Relaxed structures: R3m GeTe(11-20) on Fd-3m La2Hf2O7(110)

3 cells of GeTe(11-20) on 1 of La2Hf2O7(110), with [1-102] along [1-10]; the film is strained by +4.9% and −0.1% in the plane and −0.9% along its normal. The learned potential PET-MAD placed the film on the substrate, for up to three pairs of terminations. DFT then relaxed up to 6 Å on each side of the interface, with the rest of the substrate held and the rest of the film rigid, and the same atoms of each slab alone.

The strained slab of R3m GeTe(11-20) alone (33 Ge and 33 Te atoms), relaxed in r2SCAN+rVV10:
66
Lattice="7.5917 0 0 0 10.7363 0 0 0 34.56" pbc="T T F"
Te 5.739 2.707 6.928
Te 3.208 6.286 6.929
Te 0.678 9.863 6.929
Ge 3.546 1.188 7.132
Ge 1.015 4.768 7.132
Ge 6.076 8.346 7.132
Ge 7.261 0.979 8.768
Ge 4.731 4.56 8.768
Ge 2.2 8.137 8.77
Te 1.948 2.784 8.909
Te 7.009 6.363 8.91
Te 4.478 9.941 8.909
Te 5.779 2.691 11.094
Te 3.248 6.268 11.095
Te 0.717 9.846 11.095
Ge 3.673 0.963 11.195
Ge 1.142 4.541 11.195
Ge 6.202 8.12 11.196
Ge 7.42 0.788 13.141
Te 2.014 2.713 13.143
Ge 4.89 4.367 13.141
Te 7.075 6.292 13.143
Ge 2.359 7.946 13.141
Te 4.545 9.87 13.143
Ge 3.625 0.788 15.211
Te 5.81 2.713 15.213
Ge 1.094 4.367 15.211
Te 3.279 6.292 15.213
Ge 6.155 7.946 15.211
Te 0.749 9.87 15.213
Ge 7.42 0.788 17.281
Te 2.014 2.713 17.283
Ge 4.89 4.367 17.281
Te 7.075 6.292 17.283
Ge 2.359 7.946 17.281
Te 4.545 9.87 17.283
Ge 3.625 0.788 19.351
Te 5.81 2.713 19.353
Ge 1.094 4.367 19.351
Te 3.279 6.292 19.353
Ge 6.155 7.946 19.351
Te 0.749 9.87 19.353
Ge 7.42 0.788 21.421
Te 2.014 2.713 21.423
Ge 4.89 4.367 21.421
Te 7.075 6.292 21.423
Ge 2.359 7.946 21.421
Te 4.545 9.87 21.423
Ge 3.659 0.958 23.39
Ge 1.129 4.537 23.39
Ge 6.19 8.116 23.39
Te 5.783 2.697 23.477
Te 3.253 6.276 23.477
Te 0.722 9.855 23.477
Te 1.955 2.766 25.673
Te 7.016 6.344 25.673
Te 4.486 9.923 25.673
Ge 7.251 0.95 25.831
Ge 4.721 4.528 25.831
Ge 2.19 8.107 25.831
Ge 3.527 1.148 27.461
Ge 0.997 4.726 27.461
Ge 6.058 8.305 27.461
Te 5.746 2.706 27.682
Te 3.216 6.285 27.682
Te 0.685 9.863 27.682
